Relaxed surfaces of PScO4 (I41/a)

Miller indices refer to the conventional cell with roughly a = 4.6 Å, c = 10.6 Å. A slab's termination, or an adsorbate's site, needn't be the most stable one. Unless it was free, the lattice is the bulk crystal's, which may come from another functional.

A (001) slab (16 O, 4 P and 4 Sc atoms), relaxed in r2SCAN:
24
Lattice="4.6371 0 0 0 4.6371 0 0 0 24.5201" pbc="T T F"
O 3.561 1.509 7.396
O 1.076 3.129 7.396
P 0 2.319 8.136
Sc 2.319 0 8.349
O 0.734 1.21 8.989
O 3.903 3.427 8.989
O 3.003 1.161 10.141
O 1.635 3.476 10.141
Sc 0 0 10.913
P 2.319 2.319 10.921
O 1.167 1.647 11.712
O 3.47 2.99 11.712
O 3.47 0.671 12.808
O 1.167 3.966 12.808
P 2.319 0 13.599
Sc 0 2.319 13.607
O 1.635 1.158 14.379
O 3.003 3.48 14.379
O 3.903 1.108 15.531
O 0.734 3.529 15.531
Sc 2.319 2.319 16.171
P 0 0 16.384
O 1.076 0.81 17.124
O 3.561 3.827 17.124
